Relaxed structures from a DFT study of an adlayer of OH on Al/Co-terminated CoAl(110)

They can include metastable forms and reference structures, such as a clean host or a free molecule. Learned potentials proposed many of the starting structures, and made any amorphous part.

A slab (Al32Co32H14O14), relaxed in rev-vdW-DF2 with the first 32 atoms held:
92
Lattice="9.8332 0 0 -3.2777 9.2708 0 0 0 22.5" pbc="T T F"
Al 0 0 6
Co 2.458 0 6
Al 4.917 0 6
Co 7.375 0 6
Co -0.819 2.318 6
Al 1.639 2.318 6
Co 4.097 2.318 6
Al 6.555 2.318 6
Al -1.639 4.635 6
Co 0.819 4.635 6
Al 3.278 4.635 6
Co 5.736 4.635 6
Co -2.458 6.953 6
Al 0 6.953 6
Co 2.458 6.953 6
Al 4.917 6.953 6
Co 0.819 1.159 8.007
Al 3.278 1.159 8.007
Co 5.736 1.159 8.007
Al 8.194 1.159 8.007
Al 0 3.477 8.007
Co 2.458 3.477 8.007
Al 4.917 3.477 8.007
Co 7.375 3.477 8.007
Co -0.819 5.794 8.007
Al 1.639 5.794 8.007
Co 4.097 5.794 8.007
Al 6.555 5.794 8.007
Al -1.639 8.112 8.007
Co 0.819 8.112 8.007
Al 3.278 8.112 8.007
Co 5.736 8.112 8.007
Co 7.318 6.991 9.929
Al 9.76 0.005 9.972
Al 1.638 2.288 9.966
Co 4.12 2.305 10.031
Al 6.596 2.385 10.009
Al 3.309 4.649 9.965
Al -1.598 4.667 9.983
Co 5.774 4.662 10.048
Al -0.015 6.907 9.983
Al 4.884 7.019 9.97
Co -0.829 9.227 10.039
Al 1.588 9.209 9.997
Co 7.337 0.028 10.068
Co -0.809 2.355 10.118
Co 0.828 4.631 10.13
Co 2.424 6.931 10.098
Co 1.008 0.864 11.789
Co 5.86 1.044 11.761
Co 2.671 3.335 11.761
Co 4.419 5.732 11.798
Co -1.584 6.346 11.805
Co 7.461 3.701 11.933
Co 6.274 7.713 11.914
Co 0.646 7.973 11.929
Al 3.37 1.055 12.21
Al 5.041 3.408 12.213
Al 1.927 5.637 12.25
Al 0.249 3.3 12.255
Al 7.997 1.281 12.785
Al 3.118 8.306 12.908
O -0.04 1.677 13.248
O 4.741 1.825 13.325
O -0.987 4.1 13.347
O 0.701 6.51 13.296
O 3.31 6.484 13.292
O 4.935 8.723 13.316
O 1.708 4.02 13.364
Al 6.361 5.872 13.586
Al -1.807 8.213 13.587
O 6.179 4.038 13.657
O -0.159 9.028 13.688
H 0.23 1.251 14.119
H 5.182 1.424 14.108
H -1.191 3.525 14.12
H 3.92 6.304 14.113
H 1.128 6.872 14.1
H 6.611 3.279 14.201
H 2.07 3.751 14.226
H -1.12 5.906 14.231
H 5.406 8.603 14.184
H 0.633 8.894 14.292
O 7.484 1.987 14.481
O -1.877 6.496 14.471
O 2.325 8.696 14.581
O 5.191 6.332 14.926
O -2.741 9.078 14.895
H 7.176 1.345 15.141
H 2.715 8.277 15.367
H 5.27 5.815 15.743
H -2.584 8.814 15.814

A slab (Al32Co32H14O14), relaxed in rev-vdW-DF2 with the first 32 atoms held:
92
Lattice="9.8332 0 0 -3.2777 9.2708 0 0 0 22.5" pbc="T T F"
Al 0 0 6
Co 2.458 0 6
Al 4.917 0 6
Co 7.375 0 6
Co -0.819 2.318 6
Al 1.639 2.318 6
Co 4.097 2.318 6
Al 6.555 2.318 6
Al -1.639 4.635 6
Co 0.819 4.635 6
Al 3.278 4.635 6
Co 5.736 4.635 6
Co -2.458 6.953 6
Al 0 6.953 6
Co 2.458 6.953 6
Al 4.917 6.953 6
Co 0.819 1.159 8.007
Al 3.278 1.159 8.007
Co 5.736 1.159 8.007
Al 8.194 1.159 8.007
Al 0 3.477 8.007
Co 2.458 3.477 8.007
Al 4.917 3.477 8.007
Co 7.375 3.477 8.007
Co -0.819 5.794 8.007
Al 1.639 5.794 8.007
Co 4.097 5.794 8.007
Al 6.555 5.794 8.007
Al -1.639 8.112 8.007
Co 0.819 8.112 8.007
Al 3.278 8.112 8.007
Co 5.736 8.112 8.007
Co 7.319 0.039 9.928
Al -3.239 9.224 9.902
Al 4.923 0.043 10.012
Al 1.599 2.263 9.974
Co 8.972 2.271 10.04
Al 6.513 2.353 9.953
Al -1.631 4.625 9.988
Al 3.269 4.653 10.024
Co 2.502 6.944 10.01
Al 0.054 6.96 10.045
Al 4.966 7.01 10.012
Co 4.087 2.343 10.111
Co 0.849 4.609 10.058
Co 5.717 4.699 10.063
Co -2.427 6.956 10.088
Co -0.772 9.244 10.231
Co 0.536 1.047 11.82
Co 7.377 3.389 11.83
Co 5.136 8.987 11.783
Co -0.735 5.708 11.863
Co 1.423 7.925 11.886
Co 6.43 0.946 11.953
Co 2.234 3.22 11.959
Co 3.898 6.549 12.012
Al 4.774 3.647 12.145
Al -0.114 3.423 12.155
Al 3.468 1.137 12.293
Al 1.66 5.587 12.333
Al 6.394 5.974 12.371
Al -1.43 8.118 12.423
O 3.346 4.707 12.777
O 6.127 4.341 13.135
O 4.967 1.918 13.161
O -1.93 6.56 13.169
O 0.186 8.778 13.304
O -2.444 9.224 13.535
Al 3.707 8.304 13.642
Al 8.097 1.794 13.666
O 2.421 2.112 13.696
O 5.008 6.782 13.745
O -0.205 2.749 14.016
H 1.427 0.543 14.052
H 5.16 1.866 14.119
H 0.711 2.4 14.157
H 6.59 3.527 14.244
H 0.604 8.63 14.184
H 2.994 2.634 14.291
H 4.786 6.016 14.316
O 1.505 5.631 14.468
H 5.826 9.127 14.505
O 8.17 0.188 14.618
H 2.269 5.04 14.635
H -1.661 5.664 14.772
H 1.823 6.554 14.762
O 7.083 2.864 14.903
O 2.466 8.043 14.944
H 7.685 3.553 15.345
H -0.451 4.931 15.354
O -1.396 5.094 15.541
H 2.735 8.308 15.84

A slab (Al32Co32H16O16), relaxed in rev-vdW-DF2 with the first 32 atoms held:
96
Lattice="9.8332 0 0 -3.2777 9.2708 0 0 0 22.5" pbc="T T F"
Al 0 0 6
Co 2.458 0 6
Al 4.917 0 6
Co 7.375 0 6
Co -0.819 2.318 6
Al 1.639 2.318 6
Co 4.097 2.318 6
Al 6.555 2.318 6
Al -1.639 4.635 6
Co 0.819 4.635 6
Al 3.278 4.635 6
Co 5.736 4.635 6
Co -2.458 6.953 6
Al 0 6.953 6
Co 2.458 6.953 6
Al 4.917 6.953 6
Co 0.819 1.159 8.007
Al 3.278 1.159 8.007
Co 5.736 1.159 8.007
Al 8.194 1.159 8.007
Al 0 3.477 8.007
Co 2.458 3.477 8.007
Al 4.917 3.477 8.007
Co 7.375 3.477 8.007
Co -0.819 5.794 8.007
Al 1.639 5.794 8.007
Co 4.097 5.794 8.007
Al 6.555 5.794 8.007
Al -1.639 8.112 8.007
Co 0.819 8.112 8.007
Al 3.278 8.112 8.007
Co 5.736 8.112 8.007
Al 6.602 2.335 9.944
Al 3.294 4.675 9.938
Al 6.484 9.262 9.938
Al 1.669 2.316 9.964
Co 4.114 2.324 10.035
Al -1.625 4.671 9.951
Al -0.022 6.925 9.977
Al 4.902 6.947 9.999
Al 1.569 9.258 9.952
Co -0.799 2.333 10.052
Co 0.824 4.623 10.076
Co 5.749 4.64 10.05
Co 2.445 6.968 10.115
Co 7.365 6.978 10.121
Co -0.859 9.263 10.088
Co 4.071 9.266 10.067
Co 5.98 0.934 11.721
Co 0.999 0.881 11.757
Co 2.605 3.51 11.804
Co 7.529 3.505 11.84
Co 0.937 7.936 11.83
Co -0.839 5.807 11.915
Co 4.14 5.77 11.902
Co 5.939 7.944 11.868
Al 5.227 3.256 12.047
Al 0.302 3.135 12.155
Al 3.128 1.311 12.88
Al 7.967 1.219 12.974
O 3.994 4.139 12.991
O -0.907 4.17 12.995
Al 1.368 5.854 13.139
Al 3.008 8.242 13.061
O 4.92 1.752 13.203
Al 6.376 5.974 13.219
Al -1.752 8.309 13.19
O -0.114 1.647 13.345
O 1.504 4.012 13.384
O 6.436 4.124 13.434
O 4.807 8.66 13.502
O 0.046 8.809 13.46
O 3.122 6.446 13.553
O -1.713 6.547 13.723
H 3.866 4.056 13.958
H -0.997 4.189 13.969
H 0.292 1.067 14.089
H 5.385 1.7 14.068
H 1.914 3.318 14.07
H 6.762 3.471 14.129
H 0.775 8.72 14.192
H -0.843 6.347 14.336
H 3.779 6.295 14.299
H 5.169 8.185 14.294
O 2.666 2.112 14.514
O 7.24 1.909 14.585
O 2.227 8.584 14.735
O 0.507 6.099 14.762
O 5.469 6.41 14.787
O -2.313 9.106 14.786
H 2.156 1.506 15.086
H 5.845 0.081 15.224
H 0.879 6.835 15.283
H 7.77 1.819 15.394
H -2.779 8.546 15.428
H 5.773 6.035 15.63

A slab (Al32Co32H16O16), relaxed in rev-vdW-DF2 with the first 32 atoms held:
96
Lattice="9.8332 0 0 -3.2777 9.2708 0 0 0 22.5" pbc="T T F"
Al 0 0 6
Co 2.458 0 6
Al 4.917 0 6
Co 7.375 0 6
Co -0.819 2.318 6
Al 1.639 2.318 6
Co 4.097 2.318 6
Al 6.555 2.318 6
Al -1.639 4.635 6
Co 0.819 4.635 6
Al 3.278 4.635 6
Co 5.736 4.635 6
Co -2.458 6.953 6
Al 0 6.953 6
Co 2.458 6.953 6
Al 4.917 6.953 6
Co 0.819 1.159 8.007
Al 3.278 1.159 8.007
Co 5.736 1.159 8.007
Al 8.194 1.159 8.007
Al 0 3.477 8.007
Co 2.458 3.477 8.007
Al 4.917 3.477 8.007
Co 7.375 3.477 8.007
Co -0.819 5.794 8.007
Al 1.639 5.794 8.007
Co 4.097 5.794 8.007
Al 6.555 5.794 8.007
Al -1.639 8.112 8.007
Co 0.819 8.112 8.007
Al 3.278 8.112 8.007
Co 5.736 8.112 8.007
Al -1.619 4.68 9.943
Al 3.298 4.68 9.943
Al 1.562 9.255 9.942
Al 6.479 9.254 9.942
Co -0.8 2.332 10.046
Al 1.679 2.325 9.956
Co 4.117 2.332 10.046
Al 6.595 2.325 9.956
Al -0.021 6.935 9.99
Al 4.896 6.935 9.99
Co 0.829 4.631 10.065
Co 5.746 4.631 10.065
Co 2.444 6.972 10.119
Co 7.361 6.972 10.12
Co -0.851 9.261 10.074
Co 4.065 9.261 10.074
Co 1.017 0.897 11.727
Co 5.934 0.897 11.728
Co 2.609 3.532 11.812
Co 7.527 3.531 11.812
Co -0.81 5.803 11.923
Co 4.107 5.804 11.923
Co 0.993 7.91 11.86
Co 5.91 7.909 11.86
Al 0.321 3.206 12.11
Al 5.238 3.208 12.109
Al 3.083 1.27 12.861
Al 7.999 1.27 12.863
O -0.918 4.154 12.989
O 3.998 4.155 12.989
Al -1.831 8.276 13.145
Al 3.085 8.276 13.145
O -0.061 1.688 13.229
O 4.856 1.689 13.229
Al 1.404 5.903 13.229
Al 6.322 5.904 13.231
O 1.515 4.047 13.423
O 6.431 4.048 13.422
O -0.019 8.749 13.473
O 4.897 8.748 13.474
O -1.764 6.506 13.696
O 3.151 6.506 13.696
H -1.048 4.094 13.957
H 3.871 4.097 13.957
H 0.269 1.299 14.081
H 5.186 1.303 14.081
H 1.902 3.316 14.073
H 6.817 3.317 14.074
H -0.981 6.298 14.343
H 3.933 6.298 14.344
H 0.588 8.612 14.252
H 5.502 8.607 14.254
O 2.597 2.056 14.508
O 7.512 2.057 14.509
O -2.54 8.976 14.728
O 2.375 8.975 14.728
O 0.496 6.205 14.817
O 5.412 6.207 14.817
H 2.067 1.456 15.065
H 6.985 1.458 15.069
H -2.411 8.47 15.545
H 2.496 8.465 15.544
H 0.713 5.63 15.568
H 5.635 5.645 15.576

A slab (Al32Co32H16O16), relaxed in rev-vdW-DF2 with the first 32 atoms held:
96
Lattice="9.8332 0 0 -3.2777 9.2708 0 0 0 22.5" pbc="T T F"
Al 0 0 6
Co 2.458 0 6
Al 4.917 0 6
Co 7.375 0 6
Co -0.819 2.318 6
Al 1.639 2.318 6
Co 4.097 2.318 6
Al 6.555 2.318 6
Al -1.639 4.635 6
Co 0.819 4.635 6
Al 3.278 4.635 6
Co 5.736 4.635 6
Co -2.458 6.953 6
Al 0 6.953 6
Co 2.458 6.953 6
Al 4.917 6.953 6
Co 0.819 1.159 8.007
Al 3.278 1.159 8.007
Co 5.736 1.159 8.007
Al 8.194 1.159 8.007
Al 0 3.477 8.007
Co 2.458 3.477 8.007
Al 4.917 3.477 8.007
Co 7.375 3.477 8.007
Co -0.819 5.794 8.007
Al 1.639 5.794 8.007
Co 4.097 5.794 8.007
Al 6.555 5.794 8.007
Al -1.639 8.112 8.007
Co 0.819 8.112 8.007
Al 3.278 8.112 8.007
Co 5.736 8.112 8.007
Al 9.827 0.01 9.926
Al 1.668 2.326 9.918
Al 3.3 4.636 9.924
Al 0.002 6.935 9.934
Al 4.953 6.93 9.917
Al 6.548 2.294 10.045
Al 1.642 9.261 9.98
Co 4.1 2.313 10.122
Co 9 2.34 10.067
Co 0.797 4.623 10.057
Co 5.729 4.617 10.09
Al 8.167 4.617 10.06
Co -2.436 6.942 10.09
Co 2.468 6.957 10.058
Co -0.791 9.267 10.079
Co 4.082 9.27 10.076
Co 0.617 1.389 11.723
Co 2.156 3.76 11.743
Co 3.79 6.065 11.743
Co 5.491 8.238 11.733
Co 0.899 7.962 11.819
Co 5.637 1.038 11.924
Co -0.737 5.819 11.885
Co 7.248 3.435 11.993
Al -1.926 8.417 12.11
Al 3.155 1.397 12.26
Al 4.784 3.752 12.259
Al 6.806 5.808 12.761
O -0.626 7.489 12.954
Al 8.558 0.939 13.094
O 3.326 3.127 13.238
Al 0.312 3.286 13.184
O 5.033 5.443 13.21
Al 1.775 5.682 13.237
Al 3.578 7.906 13.212
O 1.757 0.673 13.253
O 6.671 7.613 13.282
O 6.812 0.475 13.496
O 8.404 2.758 13.529
O 4.355 0.826 13.576
O 5.946 3.113 13.587
O 0.03 5.062 13.66
O 1.807 7.549 13.671
H -0.576 7.439 13.929
H 3.092 3.722 14.042
H 4.758 5.972 14.04
H 1.513 1.258 14.055
H 4.519 1.628 14.115
H 6.435 8.227 14.075
H 1.366 8.312 14.128
H 6.144 3.834 14.226
H -0.808 5.231 14.239
H 6.364 0.908 14.253
H 7.964 3.096 14.339
O 7.474 5.296 14.497
O 9.122 0.264 14.729
O 0.906 2.562 14.772
O 2.483 4.988 14.777
O 4.19 7.25 14.816
H -0.113 0.879 15.199
H 3.078 5.612 15.24
H 7.177 5.848 15.242
H 1.482 3.165 15.279
H 4.797 7.875 15.26

A slab (Al32Co32H16O16), relaxed in rev-vdW-DF2 with the first 32 atoms held:
96
Lattice="9.8332 0 0 -3.2777 9.2708 0 0 0 22.5" pbc="T T F"
Al 0 0 6
Co 2.458 0 6
Al 4.917 0 6
Co 7.375 0 6
Co -0.819 2.318 6
Al 1.639 2.318 6
Co 4.097 2.318 6
Al 6.555 2.318 6
Al -1.639 4.635 6
Co 0.819 4.635 6
Al 3.278 4.635 6
Co 5.736 4.635 6
Co -2.458 6.953 6
Al 0 6.953 6
Co 2.458 6.953 6
Al 4.917 6.953 6
Co 0.819 1.159 8.007
Al 3.278 1.159 8.007
Co 5.736 1.159 8.007
Al 8.194 1.159 8.007
Al 0 3.477 8.007
Co 2.458 3.477 8.007
Al 4.917 3.477 8.007
Co 7.375 3.477 8.007
Co -0.819 5.794 8.007
Al 1.639 5.794 8.007
Co 4.097 5.794 8.007
Al 6.555 5.794 8.007
Al -1.639 8.112 8.007
Co 0.819 8.112 8.007
Al 3.278 8.112 8.007
Co 5.736 8.112 8.007
Al -1.618 4.681 9.941
Al 3.297 4.679 9.944
Al 1.561 9.253 9.943
Al 6.478 9.256 9.945
Co -0.797 2.331 10.044
Al 1.68 2.328 9.957
Co 4.117 2.331 10.043
Al 6.595 2.322 9.953
Al -0.019 6.935 9.993
Al 4.896 6.934 9.99
Co 0.83 4.633 10.063
Co 5.746 4.631 10.06
Co 2.444 6.972 10.12
Co 7.361 6.973 10.121
Co -0.853 9.261 10.075
Co 4.064 9.259 10.076
Co 1.024 0.901 11.729
Co 5.934 0.897 11.728
Co 2.612 3.531 11.819
Co 7.531 3.518 11.803
Co -0.817 5.805 11.926
Co 4.105 5.802 11.922
Co 0.979 7.923 11.866
Co 5.911 7.909 11.86
Al 0.321 3.21 12.107
Al 5.226 3.21 12.098
Al 3.074 1.278 12.887
Al 7.995 1.281 12.874
O -0.922 4.154 12.986
O 4.001 4.161 13.001
Al -1.826 8.264 13.124
Al 3.087 8.285 13.146
O -0.057 1.693 13.229
O 4.854 1.693 13.227
Al 1.402 5.92 13.23
Al 6.316 5.898 13.238
O 6.432 4.046 13.382
O 1.511 4.064 13.416
O -0.03 8.759 13.5
O 4.904 8.76 13.478
O -1.772 6.5 13.707
O 3.157 6.515 13.686
H -1.065 4.088 13.952
H 3.904 4.108 13.973
H 0.29 1.317 14.077
H 5.195 1.334 14.085
H 1.899 3.355 14.079
H 6.79 3.351 14.07
H 5.542 8.66 14.242
H 3.946 6.304 14.333
H 0.602 8.615 14.26
H -0.987 6.291 14.351
O 2.599 2.08 14.525
O 7.509 2.062 14.512
O -2.59 8.925 14.729
O 2.37 8.963 14.735
O 5.387 6.059 14.826
O 0.499 6.216 14.822
H 2.09 1.512 15.127
H 7.001 1.468 15.094
H 5.705 6.688 15.493
H 2.466 8.428 15.539
H 0.718 5.632 15.566
H -2.228 8.567 15.556

A slab (Al32Co32H16O16, net moment 7.2 μB), relaxed in rev-vdW-DF2 with the first 32 atoms held:
96
Lattice="9.8332 0 0 -3.2777 9.2708 0 0 0 22.5" pbc="T T F"
Al 0 0 6
Co 2.458 0 6
Al 4.917 0 6
Co 7.375 0 6
Co -0.819 2.318 6
Al 1.639 2.318 6
Co 4.097 2.318 6
Al 6.555 2.318 6
Al -1.639 4.635 6
Co 0.819 4.635 6
Al 3.278 4.635 6
Co 5.736 4.635 6
Co -2.458 6.953 6
Al 0 6.953 6
Co 2.458 6.953 6
Al 4.917 6.953 6
Co 0.819 1.159 8.007
Al 3.278 1.159 8.007
Co 5.736 1.159 8.007
Al 8.194 1.159 8.007
Al 0 3.477 8.007
Co 2.458 3.477 8.007
Al 4.917 3.477 8.007
Co 7.375 3.477 8.007
Co -0.819 5.794 8.007
Al 1.639 5.794 8.007
Co 4.097 5.794 8.007
Al 6.555 5.794 8.007
Al -1.639 8.112 8.007
Co 0.819 8.112 8.007
Al 3.278 8.112 8.007
Co 5.736 8.112 8.007
Al -1.607 4.671 9.946
Al 3.31 4.672 9.946
Al -0.024 6.942 9.932
Al 4.892 6.942 9.932
Al 1.558 9.258 9.947
Al 6.474 9.258 9.948
Al 1.682 2.325 9.972
Al 6.599 2.325 9.972
Co -0.796 2.336 10.055
Co 4.12 2.336 10.055
Co 0.839 4.642 10.061
Co 5.755 4.642 10.061
Co -0.849 9.246 10.084
Co 4.067 9.246 10.083
Co 2.43 6.965 10.228
Co 7.347 6.964 10.227
Co 1.004 0.881 11.741
Co 5.919 0.88 11.741
Co 2.606 3.559 11.823
Co 7.521 3.559 11.823
Co -0.763 5.921 11.934
Co 4.153 5.921 11.935
Co 0.974 7.804 11.883
Co 5.891 7.802 11.883
Al 0.312 3.223 12.114
Al 5.228 3.221 12.114
Al 3.077 1.272 12.834
Al 7.996 1.272 12.828
O -0.914 4.199 12.994
O 4.004 4.2 12.996
O -0.071 1.705 13.225
O 4.844 1.704 13.225
Al -1.837 8.303 13.214
Al 3.081 8.304 13.215
Al 1.428 5.886 13.368
Al 6.344 5.883 13.367
O 1.519 4.043 13.454
O 6.437 4.04 13.454
O -0.019 8.761 13.502
O 4.899 8.761 13.499
O -1.781 6.54 13.811
O 3.137 6.541 13.811
H -1.033 4.093 13.959
H 3.885 4.089 13.96
H 5.156 1.35 14.096
H 0.24 1.353 14.097
H 1.918 3.279 14.086
H 6.838 3.273 14.084
H 0.592 8.663 14.284
H 5.512 8.666 14.28
H -0.996 6.313 14.441
H 3.922 6.314 14.441
O 2.592 2.058 14.498
O 7.508 2.057 14.495
O -2.56 9.023 14.777
O 2.36 9.025 14.777
O 0.49 6.178 14.923
O 5.407 6.176 14.922
H 2.051 1.456 15.044
H 6.966 1.453 15.038
H -2.46 8.506 15.593
H 2.464 8.512 15.595
H 0.69 5.613 15.685
H 5.603 5.607 15.683
